Relaxed structures from a DFT study of these cases:
- the etch step (*Ge)(*Si)SiCl2 + Cl2(g) → (*Si)SiCl3 + *GeCl (Cl2 breaking the Si-Ge back bond; once the site has reacted with 1 Cl2) on Si0.5Ge0.5(100)-(2×1), with one Cl on each dimer atom
- the etch step Cl2(g) → 2 Cl (together on the site's own Si), with the surface's Ge-Si (the named bond) and Si-Cl parted (the first reaction of Cl2 near the Si-Ge back bond of (*Ge)(*Si)SiCl2; once the site has reacted with 1 Cl2) on Si0.5Ge0.5(100)-(2×1), with one Cl on each dimer atom

They can include metastable forms and reference structures, such as a clean host or a free molecule. Learned potentials proposed many of the starting structures, and made any amorphous part.

A slab (Cl12Ge28H16Si28), relaxed in r2SCAN+rVV10 with the first 32 atoms held:
84
Lattice="11.0667 0 0 0 11.0667 0 0 0 27.5" pbc="T T F"
H 3.596 0.844 6.008
H 9.13 0.837 6.005
H 4.705 1.918 6.013
H 10.255 1.961 6.027
H 0.814 3.578 6.035
H 6.37 3.603 6.013
H 1.926 4.693 6.019
H 7.489 4.716 6.039
H 9.122 6.337 6.039
H 3.593 6.367 6
H 4.722 7.495 6.027
H 10.248 7.492 6.04
H 0.82 9.111 6.042
H 6.348 9.117 6.04
H 1.931 10.231 6.012
H 7.464 10.232 6.009
Ge 2.767 0 6.954
Ge 8.3 0 6.954
Si 0 2.767 6.954
Ge 5.533 2.767 6.954
Ge 2.767 5.533 6.954
Si 8.3 5.533 6.954
Si 0 8.3 6.954
Si 5.533 8.3 6.954
Si 1.383 1.383 8.337
Ge 6.917 1.383 8.337
Si 4.15 4.15 8.337
Ge 9.683 4.15 8.337
Si 1.383 6.917 8.337
Si 6.917 6.917 8.337
Ge 4.15 9.683 8.337
Ge 9.683 9.683 8.337
Si 2.74 2.797 9.662
Si 0.029 5.528 9.687
Ge 5.538 5.541 9.721
Ge 2.743 8.291 9.734
Si 8.267 8.274 9.705
Si 5.55 11.055 9.703
Ge 11.066 0.045 9.759
Ge 8.333 2.735 9.774
Ge 4.139 1.389 11.002
Si 1.362 4.141 11.058
Si 6.952 4.163 11.051
Ge 9.656 6.86 11.058
Si 1.386 9.701 11.069
Ge 6.908 9.677 11.14
Si 9.699 1.392 11.219
Ge 4.164 6.946 11.201
Ge 5.538 2.84 12.383
Ge 11.001 8.372 12.401
Si 2.798 11.04 12.367
Si 0.069 2.772 12.496
Si 8.301 5.419 12.461
Ge 2.666 5.532 12.522
Ge 8.302 0.004 12.638
Si 5.553 8.327 12.619
Si 1.447 1.315 13.742
Si 7.008 6.851 13.8
Ge 4.126 4.148 13.85
Ge 1.255 6.978 13.895
Si 4.084 9.745 13.884
Ge 6.729 1.427 13.954
Ge 9.734 4.079 13.967
Si 9.738 9.678 13.989
Si 0.525 10.674 15.049
Ge 3.22 2.245 15.072
Si 5.548 5.572 15.098
Ge 8.824 7.739 15.115
Ge 2.178 8.898 15.1
Si 4.909 0.464 15.165
Si 10.575 6.002 15.178
Ge 8.441 2.422 15.437
Cl 8.559 0.239 16.102
Cl 4.513 6.924 16.212
Cl 6.444 4.387 16.518
Cl 0.489 0.299 16.978
Cl 5.263 0.003 17.124
Cl 2.706 2.905 17.076
Cl 0.121 5.709 17.101
Cl 8.18 8.084 17.152
Cl 2.308 8.653 17.258
Cl 9.028 3.051 17.432
Cl 3.174 5.255 19.085
Cl 3.184 6.811 20.336

A slab (Cl12Ge28H16Si28), relaxed in r2SCAN+rVV10 with the first 32 atoms held:
84
Lattice="11.0667 0 0 0 11.0667 0 0 0 27.5" pbc="T T F"
H 3.596 0.844 6.008
H 9.13 0.837 6.005
H 4.705 1.918 6.013
H 10.255 1.961 6.027
H 0.814 3.578 6.035
H 6.37 3.603 6.013
H 1.926 4.693 6.019
H 7.489 4.716 6.039
H 9.122 6.337 6.039
H 3.593 6.367 6
H 4.722 7.495 6.027
H 10.248 7.492 6.04
H 0.82 9.111 6.042
H 6.348 9.117 6.04
H 1.931 10.231 6.012
H 7.464 10.232 6.009
Ge 2.767 0 6.954
Ge 8.3 0 6.954
Si 0 2.767 6.954
Ge 5.533 2.767 6.954
Ge 2.767 5.533 6.954
Si 8.3 5.533 6.954
Si 0 8.3 6.954
Si 5.533 8.3 6.954
Si 1.383 1.383 8.337
Ge 6.917 1.383 8.337
Si 4.15 4.15 8.337
Ge 9.683 4.15 8.337
Si 1.383 6.917 8.337
Si 6.917 6.917 8.337
Ge 4.15 9.683 8.337
Ge 9.683 9.683 8.337
Si 2.727 2.804 9.646
Si 0.013 5.536 9.725
Ge 5.538 5.556 9.725
Ge 2.763 8.287 9.733
Si 8.269 8.259 9.707
Si 5.563 11.02 9.679
Ge 0.001 0.045 9.755
Ge 8.322 2.764 9.779
Ge 4.089 1.316 10.909
Si 1.404 4.166 11.084
Si 6.94 4.198 11.078
Ge 9.589 6.84 11.125
Si 1.395 9.687 11.051
Ge 6.917 9.653 11.134
Si 9.69 1.402 11.192
Ge 4.228 7.002 11.227
Ge 5.53 2.716 12.21
Ge 11.033 8.347 12.375
Si 2.783 11.029 12.365
Si 0.04 2.8 12.461
Ge 2.746 5.604 12.549
Si 8.171 5.469 12.623
Ge 8.321 11.036 12.593
Si 5.584 8.39 12.712
Si 1.366 1.295 13.678
Ge 4.09 3.925 13.684
Ge 6.719 1.376 13.822
Ge 9.724 4.104 13.942
Ge 1.292 7.005 13.912
Si 9.805 9.69 13.927
Si 4.09 9.809 13.945
Si 6.976 6.996 14.089
Ge 3.088 2.203 15.002
Ge 2.184 8.939 15.125
Si 0.52 10.693 15.051
Si 4.886 0.601 15.151
Cl 5.812 4.175 15.152
Si 10.624 5.98 15.165
Ge 8.996 7.821 15.154
Ge 8.327 2.484 15.259
Cl 3.734 6.221 16.016
Cl 8.659 0.46 16.129
Si 5.719 6.758 16.093
Cl 5.697 8.779 16.512
Cl 2.635 3.034 16.935
Cl 0.542 0.355 16.968
Cl 0.116 5.559 17.081
Cl 5.306 0.674 17.156
Cl 8.181 3.452 17.173
Cl 8.968 8.375 17.251
Cl 2.36 8.74 17.277
Cl 6.445 6.006 17.829
